Relaxed structures: P-6c2 BaTiSi3O9(0001) on Fm-3m PbS(110)

4 cells of BaTiSi3O9(0001) on 6 of PbS(110), with [10-10] along [001]; the film is strained by +3.5% and −4.9% in the plane and +0.8% along its normal. The learned potential PET-MAD placed the film on the substrate, for up to three pairs of terminations. DFT then relaxed up to 6 Å on each side of the interface, with the rest of the substrate held and the rest of the film rigid, and the same atoms of each slab alone.

The interface (16 Ba, 144 O, 66 Pb, 66 S, 48 Si and 16 Ti atoms), relaxed in r2SCAN+rVV10:
356
Lattice="0 11.8888 0 -12.6099 0 0 0 0 56" pbc="T T F"
Pb -12.608 0.223 6.717
Pb -8.405 0.223 6.717
Pb -4.202 0.223 6.717
Pb -12.608 6.167 6.717
Pb -8.405 6.167 6.717
Pb -4.202 6.167 6.717
S -8.409 2.885 6.792
S -4.206 2.885 6.792
S -0.003 2.885 6.792
S -8.409 8.829 6.792
S -4.206 8.829 6.792
S -0.003 8.829 6.792
S -10.508 0.034 8.566
S -6.305 0.034 8.566
S -2.101 0.034 8.566
Pb -10.51 3.016 8.634
Pb -6.307 3.016 8.634
Pb -2.104 3.016 8.634
S -10.508 5.978 8.566
S -6.305 5.978 8.566
S -2.101 5.978 8.566
Pb -10.51 8.96 8.634
Pb -6.307 8.96 8.634
Pb -2.104 8.96 8.634
Pb -8.408 0.081 10.937
Pb -4.205 0.081 10.937
Pb -0.002 0.081 10.937
Pb -8.408 6.025 10.937
Pb -4.205 6.025 10.937
Pb -0.002 6.025 10.937
S -12.608 2.871 10.965
S -8.404 2.871 10.965
S -4.201 2.871 10.965
S -12.608 8.815 10.965
S -8.404 8.815 10.965
S -4.201 8.815 10.965
S -10.508 0 12.96
S -6.305 0 12.96
S -2.102 0 12.96
Pb -10.508 2.972 12.96
Pb -6.305 2.972 12.96
Pb -2.102 2.972 12.96
S -10.508 5.944 12.96
S -6.305 5.944 12.96
S -2.102 5.944 12.96
Pb -10.508 8.917 12.96
Pb -6.305 8.917 12.96
Pb -2.102 8.917 12.96
Pb -8.407 0 15.061
Pb -4.203 0 15.061
Pb 0 0 15.061
S -8.407 2.972 15.061
S -4.203 2.972 15.061
S 0 2.972 15.061
Pb -8.407 5.944 15.061
Pb -4.203 5.944 15.061
Pb 0 5.944 15.061
S -8.407 8.917 15.061
S -4.203 8.917 15.061
S 0 8.917 15.061
S -10.508 0 17.163
S -6.305 0 17.163
S -2.102 0 17.163
Pb -10.508 2.972 17.163
Pb -6.305 2.972 17.163
Pb -2.102 2.972 17.163
S -10.508 5.944 17.163
S -6.305 5.944 17.163
S -2.102 5.944 17.163
Pb -10.508 8.917 17.163
Pb -6.305 8.917 17.163
Pb -2.102 8.917 17.163
Pb -8.407 0 19.265
Pb -4.203 0 19.265
Pb 0 0 19.265
S -8.407 2.972 19.265
S -4.203 2.972 19.265
S 0 2.972 19.265
Pb -8.407 5.944 19.265
Pb -4.203 5.944 19.265
Pb 0 5.944 19.265
S -8.407 8.917 19.265
S -4.203 8.917 19.265
S 0 8.917 19.265
S -10.508 0 21.366
S -6.305 0 21.366
S -2.102 0 21.366
Pb -10.508 2.972 21.366
Pb -6.305 2.972 21.366
Pb -2.102 2.972 21.366
S -10.508 5.944 21.366
S -6.305 5.944 21.366
S -2.102 5.944 21.366
Pb -10.508 8.917 21.366
Pb -6.305 8.917 21.366
Pb -2.102 8.917 21.366
S -4.22 3.016 23.334
Pb -4.19 5.856 23.415
Pb -12.558 0.014 23.538
Pb -4.156 0.033 23.525
S -8.272 3.012 23.488
S -0.147 2.972 23.487
Pb -8.418 5.914 23.496
Pb -0.009 5.877 23.53
S -8.298 8.931 23.488
S -4.236 8.918 23.473
Pb -8.323 11.87 23.519
S -12.608 8.909 23.711
Pb -6.244 8.921 25.41
S -10.507 11.857 25.422
S -6.164 0.053 25.477
Pb -6.424 2.821 25.553
Pb -10.508 2.898 25.625
Pb -2.004 2.894 25.632
S -6.54 6.076 25.65
S -10.616 5.946 25.658
S -2.021 5.968 25.658
Pb -10.575 8.884 25.674
S -1.998 0.051 25.785
Pb -1.949 8.867 25.765
S -8.433 2.976 27.435
S -0.018 2.996 27.409
Pb -0.058 5.71 27.55
S -12.53 9.024 27.552
Pb -4.64 5.063 27.701
Pb -8.305 5.623 27.805
Pb -8.112 11.49 27.806
Pb -11.924 11.734 27.945
Pb -3.196 11.886 28.236
S -7.191 8.957 28.578
S -3.98 2.561 28.828
S -3.385 6.958 29.035
O -9.883 10.957 29.205
O -6.358 4.988 29.295
O -1.259 0.417 29.393
O -7.127 0.396 29.546
O -11.25 3.945 29.99
O -1.987 9.634 30.058
O -4.8 9.988 30.249
O -1.657 3.917 30.313
O -8.629 4.502 30.416
Si -6.269 9.198 30.431
O -11.926 10.233 30.446
O -9.255 1.91 30.5
Si -6.974 4.28 30.603
O -12.502 7.679 30.601
O -9.951 8.573 30.642
Si -10.273 10.242 30.561
Si -7.685 1.335 30.69
Si -3.045 3.06 30.66
Si -9.832 3.437 30.715
O -6.759 2.682 30.809
Si -0.09 3.728 30.821
Si -0.557 9.262 30.782
Si -1.13 0.953 30.891
Si -4.304 7.115 30.902
O -5.856 7.648 30.926
Si -10.987 7.449 31.044
Si -3.365 9.753 31.001
O -12.586 2.119 31.108
O -2.542 1.645 31.324
O -3.475 8.302 31.704
O -7.146 9.709 31.709
O -4.098 3.481 31.812
O -3.981 5.953 31.94
O -10.42 6.329 31.949
O -6.517 4.952 32.02
O -9.725 10.825 31.96
O -0.682 11.829 32.04
O -7.46 0.557 32.12
O -0.033 4.738 32.079
O -3.194 10.896 32.094
O -10.209 3.472 32.279
O -0.854 9.196 32.344
Ba -4.852 0.99 32.949
Ba -7.842 7.046 33.009
Ti -4.888 4.755 33.079
Ti -7.992 10.848 33.053
Ba -11.074 0.951 33.186
Ti -11.118 4.805 33.271
Ba -1.771 6.786 33.252
Ti -1.641 10.764 33.29
O -5.518 3.327 34.213
O -8.68 9.333 34.197
O -6.457 10.77 34.239
O -8.81 0.256 34.318
O -2.492 0.311 34.278
O -11.761 3.372 34.284
O -3.322 4.808 34.268
O -9.572 4.974 34.338
O -11.949 6.258 34.271
O -5.609 6.255 34.251
O -2.301 9.294 34.298
O -0.108 10.908 34.355
Si -8.431 1.119 35.619
Si -2.126 1.119 35.619
O -6.88 1.671 35.62
O -0.575 1.671 35.62
O -9.381 2.48 35.62
O -3.076 2.48 35.62
Si -6.309 3.226 35.619
Si -0.004 3.226 35.619
Si -9.108 4.114 35.622
Si -2.803 4.114 35.622
O -7.501 4.31 35.618
O -1.196 4.31 35.618
Si -11.584 7.063 35.619
Si -5.279 7.063 35.619
O -10.033 7.616 35.62
O -3.728 7.616 35.62
O -12.533 8.425 35.62
O -6.228 8.425 35.62
Si -9.462 9.171 35.619
Si -3.157 9.171 35.619
Si -12.261 10.058 35.622
Si -5.956 10.058 35.622
O -10.653 10.254 35.618
O -4.348 10.254 35.618
O -8.782 0.293 36.958
O -2.477 0.293 36.958
O -11.791 3.37 36.983
O -5.486 3.37 36.983
O -9.57 4.869 36.969
O -3.265 4.869 36.969
O -11.934 6.238 36.958
O -5.629 6.238 36.958
O -8.639 9.315 36.983
O -2.334 9.315 36.983
O -6.418 10.814 36.969
O -0.113 10.814 36.969
Ba -11.126 0.934 38.084
Ba -4.821 0.934 38.084
Ti -11.127 4.823 38.086
Ti -4.822 4.823 38.086
Ba -7.973 6.878 38.084
Ba -1.668 6.878 38.084
Ti -7.975 10.767 38.086
Ti -1.67 10.767 38.086
O -7.163 0.291 39.214
O -0.858 0.291 39.214
O -10.462 3.367 39.188
O -4.157 3.367 39.188
O -6.375 4.87 39.206
O -0.07 4.87 39.206
O -10.316 6.236 39.214
O -4.011 6.236 39.214
O -7.309 9.312 39.188
O -1.004 9.312 39.188
O -9.528 10.814 39.206
O -3.223 10.814 39.206
Si -7.516 1.117 40.552
Si -1.211 1.117 40.552
O -9.066 1.672 40.55
O -2.761 1.672 40.55
O -6.568 2.481 40.553
O -0.263 2.481 40.553
Si -9.638 3.226 40.551
Si -3.333 3.226 40.551
Si -6.84 4.113 40.551
Si -0.535 4.113 40.551
O -8.447 4.311 40.552
O -2.143 4.311 40.552
Si -10.668 7.062 40.552
Si -4.363 7.062 40.552
O -12.218 7.616 40.55
O -5.913 7.616 40.55
O -9.721 8.425 40.553
O -3.416 8.425 40.553
Si -6.485 9.17 40.551
Si -0.18 9.17 40.551
Si -9.993 10.057 40.551
Si -3.688 10.057 40.551
O -11.6 10.255 40.552
O -5.295 10.255 40.552
O -7.163 0.293 41.892
O -0.858 0.293 41.892
O -10.46 3.367 41.916
O -4.155 3.367 41.916
O -6.374 4.87 41.896
O -0.069 4.87 41.896
O -10.316 6.238 41.892
O -4.011 6.238 41.892
O -7.307 9.311 41.916
O -1.002 9.311 41.916
O -9.527 10.815 41.896
O -3.222 10.815 41.896
Ba -11.127 0.936 43.02
Ba -4.822 0.936 43.02
Ti -11.126 4.822 43.017
Ti -4.821 4.822 43.017
Ba -7.974 6.881 43.02
Ba -1.669 6.881 43.02
Ti -7.973 10.767 43.017
Ti -1.668 10.767 43.017
O -11.782 3.34 44.023
O -5.477 3.34 44.023
O -6.326 10.773 44.037
O -0.021 10.773 44.037
O -8.78 0.191 44.196
O -2.475 0.191 44.196
O -9.624 4.981 44.184
O -3.319 4.981 44.184
O -11.947 6.25 44.177
O -5.642 6.25 44.177
O -8.536 9.293 44.241
O -2.231 9.293 44.241
O -9.409 2.509 45.184
O -3.104 2.509 45.184
O -7.481 4.309 45.3
O -1.177 4.309 45.3
Si -8.475 1.199 45.408
Si -2.17 1.199 45.408
O -6.915 1.688 45.407
O -0.61 1.688 45.407
Si -12.589 3.235 45.399
Si -6.284 3.235 45.399
Si -9.082 4.104 45.414
Si -2.777 4.104 45.414
Si -12.195 10.039 45.398
Si -5.89 10.039 45.398
O -12.498 8.426 45.524
O -6.193 8.426 45.524
O -10.594 10.218 45.485
O -4.289 10.218 45.485
Si -11.596 7.019 45.555
Si -5.291 7.019 45.555
O -10.015 7.573 45.58
O -3.71 7.573 45.58
Si -9.428 9.115 45.559
Si -3.123 9.115 45.559
O -11.753 3.369 46.727
O -5.448 3.369 46.727
O -6.397 10.881 46.687
O -0.092 10.881 46.687
O -8.889 0.582 46.861
O -2.584 0.582 46.861
O -9.393 4.642 46.895
O -3.088 4.642 46.895
O -11.98 6.208 46.886
O -5.675 6.208 46.886
O -8.713 9.296 47.019
O -2.408 9.296 47.019
Ti -7.988 10.978 47.588
Ti -1.683 10.978 47.588
Ba -8.135 6.767 47.832
Ba -1.83 6.767 47.832
Ti -10.917 4.874 48.06
Ti -4.612 4.874 48.06
Ba -11.49 1.426 48.259
Ba -5.185 1.426 48.259
O -10.125 6.131 48.977
O -3.82 6.131 48.977
O -11.246 3.594 49.231
O -4.942 3.594 49.231
O -7.588 11.348 49.159
O -1.283 11.348 49.159

The strained slab of P-6c2 BaTiSi3O9(0001) alone (16 Ba, 144 O, 48 Si and 16 Ti atoms), relaxed in r2SCAN+rVV10:
224
Lattice="0 11.8888 0 -12.6099 0 0 0 0 33.6" pbc="T T F"
O -6.861 0.093 7.098
O -0.562 0.107 7.091
O -8.337 9.816 7.072
O -2.029 9.819 7.072
O -11.455 10.081 7.237
O -5.147 10.073 7.241
O -11.749 5.388 7.278
O -5.435 5.37 7.278
O -8.798 1.975 7.541
O -2.498 1.992 7.533
Si -6.793 10.382 7.577
Si -0.489 10.398 7.573
O -6.314 2.708 7.708
O -0.013 2.724 7.69
O -8.156 4.548 7.684
O -1.857 4.566 7.69
O -3.792 7.948 7.737
O -10.103 7.955 7.747
Si -9.896 9.605 7.795
Si -3.587 9.598 7.793
Si -7.29 1.371 7.98
Si -0.989 1.388 7.972
Si -6.484 4.337 7.999
Si -0.184 4.349 7.996
Si -9.164 3.401 8.156
Si -2.864 3.414 8.154
Si -11.291 6.84 8.177
Si -4.984 6.835 8.165
O -6.354 7.532 8.468
O -0.045 7.537 8.503
O -10.259 3.427 9.243
O -3.955 3.438 9.245
O -6.896 10.225 9.186
O -0.586 10.25 9.183
O -9.622 10.419 9.216
O -3.314 10.408 9.218
O -10.442 6.11 9.377
O -4.146 6.119 9.381
O -7.374 0.943 9.519
O -1.071 0.966 9.511
O -6.479 4.644 9.574
O -0.171 4.642 9.573
Ba -8.03 6.975 10.186
Ba -1.727 6.962 10.203
Ba -11.226 0.858 10.472
Ba -4.917 0.867 10.478
Ti -8.069 10.833 10.456
Ti -1.767 10.83 10.457
Ti -11.158 4.867 10.595
Ti -4.857 4.87 10.595
O -8.632 9.329 11.524
O -2.326 9.327 11.525
O -8.865 0.291 11.6
O -2.559 0.291 11.6
O -11.707 3.296 11.594
O -5.404 3.297 11.593
O -9.562 4.877 11.588
O -3.26 4.877 11.59
O -11.977 6.221 11.613
O -5.676 6.223 11.613
O -6.5 10.85 11.637
O -0.198 10.848 11.637
Si -8.418 1.117 12.921
Si -2.113 1.117 12.921
O -6.867 1.67 12.922
O -0.562 1.67 12.922
O -9.368 2.479 12.922
O -3.063 2.479 12.922
Si -12.601 3.225 12.921
Si -6.297 3.225 12.921
Si -9.095 4.112 12.924
Si -2.79 4.112 12.924
O -7.488 4.308 12.92
O -1.183 4.308 12.92
Si -11.571 7.061 12.921
Si -5.266 7.061 12.921
O -10.02 7.614 12.922
O -3.715 7.614 12.922
O -12.52 8.423 12.922
O -6.215 8.423 12.922
Si -9.449 9.169 12.921
Si -3.144 9.169 12.921
Si -12.248 10.056 12.924
Si -5.943 10.056 12.924
O -10.64 10.252 12.92
O -4.336 10.252 12.92
O -8.769 0.291 14.26
O -2.464 0.291 14.26
O -11.778 3.369 14.285
O -5.473 3.369 14.285
O -9.557 4.868 14.271
O -3.252 4.868 14.271
O -11.921 6.236 14.26
O -5.617 6.236 14.26
O -8.626 9.313 14.285
O -2.321 9.313 14.285
O -6.405 10.812 14.271
O -0.1 10.812 14.271
Ba -11.113 0.932 15.386
Ba -4.808 0.932 15.386
Ti -11.114 4.821 15.388
Ti -4.809 4.821 15.388
Ba -7.96 6.876 15.386
Ba -1.655 6.876 15.386
Ti -7.962 10.765 15.388
Ti -1.657 10.765 15.388
O -7.15 0.29 16.515
O -0.845 0.29 16.515
O -10.449 3.366 16.489
O -4.144 3.366 16.489
O -6.362 4.868 16.508
O -0.057 4.868 16.508
O -10.303 6.234 16.515
O -3.998 6.234 16.515
O -7.296 9.31 16.489
O -0.991 9.31 16.489
O -9.515 10.812 16.508
O -3.21 10.812 16.508
Si -7.503 1.116 17.854
Si -1.198 1.116 17.854
O -9.053 1.67 17.852
O -2.748 1.67 17.852
O -6.555 2.479 17.855
O -0.25 2.479 17.855
Si -9.625 3.224 17.852
Si -3.32 3.224 17.852
Si -6.827 4.111 17.853
Si -0.522 4.111 17.853
O -8.435 4.309 17.854
O -2.13 4.309 17.854
Si -10.655 7.06 17.854
Si -4.35 7.06 17.854
O -12.205 7.614 17.852
O -5.9 7.614 17.852
O -9.708 8.423 17.855
O -3.403 8.423 17.855
Si -6.473 9.169 17.852
Si -0.168 9.169 17.852
Si -9.98 10.056 17.853
Si -3.675 10.056 17.853
O -11.587 10.254 17.854
O -5.282 10.254 17.854
O -7.15 0.292 19.194
O -0.845 0.292 19.194
O -10.447 3.365 19.218
O -4.142 3.365 19.218
O -6.361 4.868 19.198
O -0.056 4.868 19.198
O -10.303 6.236 19.194
O -3.998 6.236 19.194
O -7.294 9.309 19.218
O -0.989 9.309 19.218
O -9.514 10.813 19.198
O -3.209 10.813 19.198
Ba -11.114 0.935 20.322
Ba -4.809 0.935 20.322
Ti -11.113 4.821 20.319
Ti -4.808 4.821 20.319
Ba -7.961 6.879 20.322
Ba -1.656 6.879 20.322
Ti -7.96 10.765 20.319
Ti -1.655 10.765 20.319
O -11.769 3.339 21.325
O -5.464 3.339 21.325
O -6.313 10.771 21.339
O -0.008 10.771 21.339
O -8.767 0.19 21.498
O -2.462 0.19 21.498
O -9.611 4.98 21.486
O -3.306 4.98 21.486
O -11.934 6.249 21.479
O -5.629 6.249 21.479
O -8.524 9.291 21.542
O -2.219 9.291 21.542
O -9.396 2.508 22.485
O -3.092 2.508 22.485
O -7.469 4.307 22.602
O -1.164 4.307 22.602
Si -8.462 1.198 22.71
Si -2.157 1.198 22.71
O -6.902 1.686 22.709
O -0.597 1.686 22.709
Si -12.576 3.233 22.701
Si -6.271 3.233 22.701
Si -9.069 4.102 22.716
Si -2.764 4.102 22.716
Si -12.182 10.037 22.699
Si -5.877 10.037 22.699
O -12.485 8.425 22.826
O -6.18 8.425 22.826
O -10.581 10.216 22.787
O -4.276 10.216 22.787
Si -11.583 7.017 22.856
Si -5.278 7.017 22.856
O -10.002 7.571 22.882
O -3.697 7.571 22.882
Si -9.415 9.113 22.86
Si -3.11 9.113 22.86
O -11.74 3.367 24.029
O -5.435 3.367 24.029
O -6.385 10.879 23.989
O -0.08 10.879 23.989
O -8.876 0.58 24.163
O -2.571 0.58 24.163
O -9.38 4.641 24.196
O -3.075 4.641 24.196
O -11.967 6.206 24.188
O -5.662 6.206 24.188
O -8.7 9.294 24.321
O -2.395 9.294 24.321
Ti -7.976 10.976 24.89
Ti -1.671 10.976 24.89
Ba -8.122 6.766 25.134
Ba -1.817 6.766 25.134
Ti -10.904 4.872 25.361
Ti -4.599 4.872 25.361
Ba -11.477 1.425 25.561
Ba -5.172 1.425 25.561
O -10.112 6.13 26.279
O -3.807 6.13 26.279
O -11.234 3.592 26.533
O -4.929 3.592 26.533
O -7.575 11.346 26.461
O -1.27 11.346 26.461

The interface (16 Ba, 144 O, 66 Pb, 66 S, 48 Si and 16 Ti atoms), relaxed in r2SCAN+rVV10:
356
Lattice="0 11.8888 0 -12.6099 0 0 0 0 56" pbc="T T F"
Pb -12.608 0.223 6.967
Pb -8.405 0.223 6.967
Pb -4.202 0.223 6.967
S -8.409 2.885 7.042
S -4.206 2.885 7.042
S -0.003 2.885 7.042
Pb -12.608 6.167 6.967
Pb -8.405 6.167 6.967
Pb -4.202 6.167 6.967
S -8.409 8.829 7.042
S -4.206 8.829 7.042
S -0.003 8.829 7.042
S -10.508 0.034 8.816
S -6.305 0.034 8.816
S -2.101 0.034 8.816
S -10.508 5.978 8.816
S -6.305 5.978 8.816
S -2.101 5.978 8.816
Pb -10.51 3.016 8.885
Pb -6.307 3.016 8.885
Pb -2.104 3.016 8.885
Pb -10.51 8.96 8.885
Pb -6.307 8.96 8.885
Pb -2.104 8.96 8.885
Pb -8.408 0.081 11.187
Pb -4.205 0.081 11.187
Pb -0.002 0.081 11.187
S -12.608 2.871 11.215
S -8.404 2.871 11.215
S -4.201 2.871 11.215
Pb -8.408 6.025 11.187
Pb -4.205 6.025 11.187
Pb -0.002 6.025 11.187
S -12.608 8.815 11.215
S -8.404 8.815 11.215
S -4.201 8.815 11.215
S -10.508 0 13.21
S -6.305 0 13.21
S -2.102 0 13.21
Pb -10.508 2.972 13.21
Pb -6.305 2.972 13.21
Pb -2.102 2.972 13.21
S -10.508 5.944 13.21
S -6.305 5.944 13.21
S -2.102 5.944 13.21
Pb -10.508 8.917 13.21
Pb -6.305 8.917 13.21
Pb -2.102 8.917 13.21
Pb -8.407 0 15.312
Pb -4.203 0 15.312
Pb 0 0 15.312
S -8.407 2.972 15.312
S -4.203 2.972 15.312
S 0 2.972 15.312
Pb -8.407 5.944 15.312
Pb -4.203 5.944 15.312
Pb 0 5.944 15.312
S -8.407 8.917 15.312
S -4.203 8.917 15.312
S 0 8.917 15.312
S -10.508 0 17.413
S -6.305 0 17.413
S -2.102 0 17.413
Pb -10.508 2.972 17.413
Pb -6.305 2.972 17.413
Pb -2.102 2.972 17.413
S -10.508 5.944 17.413
S -6.305 5.944 17.413
S -2.102 5.944 17.413
Pb -10.508 8.917 17.413
Pb -6.305 8.917 17.413
Pb -2.102 8.917 17.413
Pb -8.407 0 19.515
Pb -4.203 0 19.515
Pb 0 0 19.515
S -8.407 2.972 19.515
S -4.203 2.972 19.515
S 0 2.972 19.515
Pb -8.407 5.944 19.515
Pb -4.203 5.944 19.515
Pb 0 5.944 19.515
S -8.407 8.917 19.515
S -4.203 8.917 19.515
S 0 8.917 19.515
S -10.508 0 21.617
S -6.305 0 21.617
S -2.102 0 21.617
Pb -10.508 2.972 21.617
Pb -6.305 2.972 21.617
Pb -2.102 2.972 21.617
S -10.508 5.944 21.617
S -6.305 5.944 21.617
S -2.102 5.944 21.617
Pb -10.508 8.917 21.617
Pb -6.305 8.917 21.617
Pb -2.102 8.917 21.617
S -8.35 3.034 23.606
Pb -8.39 5.877 23.638
S -12.603 8.93 23.624
Pb -4.258 0.057 23.732
S -12.583 3.015 23.713
S -4.221 3.005 23.676
Pb -4.191 5.885 23.685
Pb -0.032 5.919 23.655
Pb -12.593 11.853 23.674
Pb -8.414 0.006 23.767
S -8.481 8.949 23.847
S -4.082 8.951 23.805
S -2.191 5.958 25.689
S -10.649 11.859 25.69
S -6.24 0.009 25.843
Pb -10.456 2.901 25.757
Pb -2.166 8.856 25.775
Pb -2.224 2.959 25.929
S -10.32 5.938 25.926
Pb -10.412 8.99 25.929
Pb -6.289 8.988 25.998
S -2.203 0.02 26.069
Pb -6.282 2.922 26.105
S -6.311 5.957 26.055
S -12.515 3.016 27.504
Pb -12.415 5.871 27.684
Pb -8.619 0.227 27.849
Pb -4.219 5.848 27.831
S -8.38 9.229 27.797
S -4.047 8.879 27.939
Pb -8.358 5.818 27.955
Pb -4.099 11.614 28.017
S -4.273 3.018 28.056
S -8.277 3.178 28.129
Pb -0.281 0.279 28.194
S -11.858 8.234 29.293
O -2.183 11.305 29.524
O -11.212 5.335 29.649
O -5.944 6.413 29.573
O -10.22 0.578 29.76
O -1.217 1.782 29.847
O -7.513 0.359 29.895
Ba -11.602 2.85 30.494
Ba -2.119 8.965 30.621
Ba -8.795 8.576 30.671
Ba -5.903 2.23 30.794
Ti -2.106 0.698 30.893
Ti -11.689 6.439 30.941
Ti -8.925 0.493 30.985
Ti -5.648 6.463 31.238
O -9.439 2.182 31.841
O -3.254 1.99 31.881
O -6.25 4.848 31.939
O -12.543 5.031 31.9
O -3.912 6.421 31.883
O -9.382 10.727 31.894
O -3.019 10.982 31.949
O -10.142 6.507 31.978
O -6.404 8.005 31.996
O -0.697 0.478 32.061
O -0.058 7.835 32.084
O -7.472 0.678 32.439
O -5.107 0.004 33.202
Si -9.118 2.749 33.311
Si -2.865 2.755 33.258
O -1.308 3.307 33.29
O -3.791 4.132 33.341
Si -0.698 4.838 33.305
Si -3.466 5.745 33.318
O -4.459 9.284 33.344
Si -10.108 10.688 33.337
Si -3.865 10.846 33.282
O -10.036 4.139 33.401
Si -6.991 4.778 33.385
Si -9.739 5.755 33.372
O -8.126 5.918 33.357
O -1.874 5.938 33.369
Si -12.296 8.656 33.398
Si -6.006 8.77 33.397
O -0.606 10.031 33.439
Si -0.268 11.648 33.424
O -11.267 11.797 33.389
O -7.559 3.258 33.46
O -10.723 9.165 33.453
O -6.961 10.084 33.484
Si -6.697 11.721 33.521
O -9.486 1.841 34.585
O -3.169 1.895 34.594
O -12.439 4.992 34.642
O -3.996 6.546 34.609
O -9.213 10.932 34.639
O -0.748 0.535 34.747
O -6.119 4.986 34.691
O -10.242 6.531 34.679
O -6.35 7.835 34.658
O -0.049 7.84 34.739
O -3.077 10.995 34.68
O -6.942 0.488 34.973
Ti -8.68 0.508 35.797
Ti -2.375 0.508 35.797
Ba -11.831 2.564 35.795
Ba -5.526 2.564 35.795
Ti -11.832 6.453 35.797
Ti -5.527 6.453 35.797
Ba -8.678 8.508 35.795
Ba -2.373 8.508 35.795
O -10.233 0.555 36.917
O -3.928 0.555 36.917
O -7.868 1.921 36.924
O -1.563 1.921 36.924
O -11.167 4.997 36.898
O -4.862 4.997 36.898
O -7.08 6.5 36.917
O -0.776 6.5 36.917
O -11.021 7.866 36.924
O -4.716 7.866 36.924
O -8.014 10.942 36.898
O -1.71 10.942 36.898
Si -8.221 2.747 38.263
Si -1.916 2.747 38.263
O -9.771 3.301 38.261
O -3.466 3.301 38.261
O -7.273 4.111 38.264
O -0.969 4.111 38.264
Si -10.343 4.856 38.262
Si -4.038 4.856 38.262
Si -7.546 5.743 38.262
Si -1.241 5.743 38.262
O -9.153 5.941 38.263
O -2.848 5.941 38.263
Si -11.373 8.692 38.263
Si -5.068 8.692 38.263
O -6.619 9.246 38.261
O -0.314 9.246 38.261
O -10.426 10.055 38.264
O -4.121 10.055 38.264
Si -7.191 10.8 38.262
Si -0.886 10.8 38.262
Si -10.698 11.687 38.262
Si -4.393 11.687 38.262
O -12.305 11.885 38.263
O -6 11.885 38.263
O -10.232 0.556 39.607
O -3.927 0.556 39.607
O -7.869 1.923 39.603
O -1.563 1.923 39.603
O -11.165 4.997 39.627
O -4.86 4.997 39.627
O -7.079 6.5 39.607
O -0.774 6.5 39.607
O -11.021 7.868 39.603
O -4.716 7.868 39.603
O -8.012 10.941 39.627
O -1.707 10.941 39.627
Ti -8.678 0.508 40.728
Ti -2.373 0.508 40.728
Ba -11.832 2.566 40.731
Ba -5.527 2.566 40.731
Ti -11.831 6.452 40.728
Ti -5.526 6.452 40.728
Ba -8.679 8.511 40.731
Ba -2.374 8.511 40.731
O -12.498 4.998 41.828
O -6.193 4.998 41.828
O -9.345 10.942 41.828
O -3.041 10.942 41.828
O -7.129 0.556 41.852
O -0.824 0.556 41.852
O -9.489 1.925 41.854
O -3.184 1.925 41.854
O -10.281 6.5 41.852
O -3.976 6.5 41.852
O -6.337 7.87 41.854
O -0.032 7.87 41.854
Si -9.136 2.748 43.193
Si -2.831 2.748 43.193
O -7.586 3.301 43.194
O -1.281 3.301 43.194
O -10.086 4.11 43.194
O -3.781 4.11 43.194
Si -7.015 4.856 43.193
Si -0.71 4.856 43.193
Si -9.813 5.744 43.196
Si -3.508 5.744 43.196
O -8.206 5.94 43.192
O -1.901 5.94 43.192
Si -12.289 8.693 43.193
Si -5.984 8.693 43.193
O -10.738 9.246 43.194
O -4.433 9.246 43.194
O -6.933 10.055 43.194
O -0.628 10.055 43.194
Si -10.167 10.801 43.193
Si -3.862 10.801 43.193
Si -6.661 11.688 43.196
Si -0.356 11.688 43.196
O -11.359 11.884 43.192
O -5.054 11.884 43.192
O -10.341 6.59 44.449
O -4.036 6.59 44.449
O -7.145 0.573 44.549
O -0.841 0.573 44.549
O -9.609 1.882 44.469
O -3.304 1.882 44.469
O -6.423 7.854 44.502
O -0.118 7.854 44.502
O -9.269 10.896 44.525
O -2.964 10.896 44.525
O -12.452 4.995 44.561
O -6.147 4.995 44.561
Ti -8.781 0.583 45.51
Ti -2.477 0.583 45.51
Ti -11.857 6.534 45.67
Ti -5.552 6.534 45.67
Ba -8.721 8.313 45.704
Ba -2.416 8.313 45.704
Ba -11.991 2.738 46.02
Ba -5.686 2.738 46.02
O -10.412 0.322 46.554
O -4.107 0.322 46.554
O -11.219 8.425 46.553
O -4.914 8.425 46.553
O -8.287 1.999 46.684
O -1.982 1.999 46.684
O -10.605 5.815 46.793
O -4.3 5.815 46.793
O -7.008 6.021 46.891
O -0.703 6.021 46.891
O -7.793 11.091 46.975
O -1.488 11.091 46.975
Si -8.905 2.657 48.049
Si -2.601 2.657 48.049
Si -6.652 10.87 47.985
Si -0.347 10.87 47.985
O -10.163 3.675 48.093
O -3.858 3.675 48.093
Si -11.071 8.756 48.127
Si -4.766 8.756 48.127
Si -10.346 11.854 48.12
Si -4.041 11.854 48.12
Si -7.251 5.207 48.323
Si -0.946 5.207 48.323
O -7.518 3.54 48.406
O -1.213 3.54 48.406
Si -10.437 5.662 48.416
Si -4.132 5.662 48.416
O -10.166 10.204 48.352
O -3.861 10.204 48.352
O -11.991 0.144 48.501
O -5.686 0.144 48.501
O -12.603 9.408 48.54
O -6.298 9.408 48.54
O -9.451 1.151 48.817
O -3.146 1.151 48.817
O -8.757 5.75 48.863
O -2.452 5.75 48.863
O -10.562 7.442 48.878
O -4.257 7.442 48.878
O -12.026 5.33 48.973
O -5.721 5.33 48.973
